Relaxed crystal structures

NaBiS2 (P4/nmm), relaxed in r2SCAN+rVV10:
{"group": "P4/nmm", "origin": 2, "cell": {"a": 4.03, "c": 11.768}, "sites": [["Na", "2c", 0.25, 0.25, 0.8864], ["Bi", "2c", 0.25, 0.25, 0.3418], ["S", "2c", 0.25, 0.25, 0.1314], ["S", "2c", 0.25, 0.25, 0.6295]]}

LiBiS2 (P4/nmm), relaxed in r2SCAN+rVV10:
{"group": "P4/nmm", "origin": 2, "cell": {"a": 4.039, "c": 11.132}, "sites": [["Li", "2a", 0.75, 0.25, 0], ["Bi", "2c", 0.25, 0.25, 0.337], ["S", "2c", 0.25, 0.25, 0.1121], ["S", "2c", 0.25, 0.25, 0.6319]]}

Li3BiS3 (P4/nmm), relaxed in r2SCAN+rVV10:
{"group": "P4/nmm", "origin": 2, "cell": {"a": 4.033, "c": 16.789}, "sites": [["Li", "2a", 0.75, 0.25, 0], ["Li", "4f", 0.75, 0.25, 0.1693], ["Bi", "2c", 0.25, 0.25, 0.6082], ["S", "2c", 0.25, 0.25, 0.0841], ["S", "2c", 0.25, 0.25, 0.7573], ["S", "2c", 0.25, 0.25, 0.4126]]}

Li3BiS3 (P21/m), relaxed in r2SCAN+rVV10:
{"group": "P2_1/m", "cell": {"a": 4.079, "b": 4.034, "c": 16.814, "beta": 91.57}, "sites": [["Li", "2e", 0.75, 0.25, 0], ["Li", "2e", 0.769, 0.25, 0.1681], ["Li", "2e", 0.7309, 0.25, 0.8306], ["Bi", "2e", 0.2173, 0.25, 0.6097], ["S", "2e", 0.2595, 0.25, 0.0838], ["S", "2e", 0.2226, 0.25, 0.7587], ["S", "2e", 0.2226, 0.25, 0.4127]]}

Bi2Zn5S8 (P-4m2), relaxed in r2SCAN+rVV10:
{"group": "P-4m2", "cell": {"a": 3.908, "c": 21.606}, "sites": [["Zn", "1a", 0, 0, 0], ["Zn", "2f", 0.5, 0.5, 0.1196], ["Zn", "2e", 0, 0, 0.2399], ["Bi", "2g", 0, 0.5, 0.4132], ["S", "2g", 0, 0.5, 0.0598], ["S", "2g", 0, 0.5, 0.8206], ["S", "2g", 0, 0.5, 0.2969], ["S", "2g", 0, 0.5, 0.566]]}

TlBiS2 (P4/nmm), relaxed in r2SCAN+rVV10:
{"group": "P4/nmm", "origin": 2, "cell": {"a": 4.049, "c": 13.092}, "sites": [["Tl", "2c", 0.25, 0.25, 0.8996], ["Bi", "2c", 0.25, 0.25, 0.3648], ["S", "2c", 0.25, 0.25, 0.1742], ["S", "2c", 0.25, 0.25, 0.616]]}

NaPb2BiS4 (P4/nmm), relaxed in r2SCAN+rVV10:
{"group": "P4/nmm", "origin": 2, "cell": {"a": 4.126, "c": 23.572}, "sites": [["Na", "2c", 0.25, 0.25, 0.6908], ["Pb", "2c", 0.25, 0.25, 0.935], ["Pb", "2c", 0.25, 0.25, 0.1885], ["Bi", "2c", 0.25, 0.25, 0.4233], ["S", "2c", 0.25, 0.25, 0.0669], ["S", "2c", 0.25, 0.25, 0.3177], ["S", "2c", 0.25, 0.25, 0.8134], ["S", "2c", 0.25, 0.25, 0.5647]]}

AgBiS2 (P4/nmm), relaxed in r2SCAN:
{"group": "P4/nmm", "origin": 2, "cell": {"a": 4.089, "c": 11.805}, "sites": [["Ag", "2a", 0.75, 0.25, 0], ["Bi", "2c", 0.25, 0.25, 0.35], ["S", "2c", 0.25, 0.25, 0.1356], ["S", "2c", 0.25, 0.25, 0.6216]]}

Li3BiS3 (Pmn21), relaxed in r2SCAN+rVV10:
{"group": "Pmn2_1", "cell": {"a": 4.034, "b": 16.801, "c": 4.077}, "sites": [["Li", "2a", 0, 0, 0], ["Li", "2a", 0, 0.1694, 0], ["Li", "2a", 0, 0.8318, 0], ["Bi", "2a", 0, 0.3905, 0.5097], ["S", "2a", 0, 0.2414, 0.4999], ["S", "2a", 0, 0.5871, 0.5708], ["S", "2a", 0, 0.9162, 0.5]]}
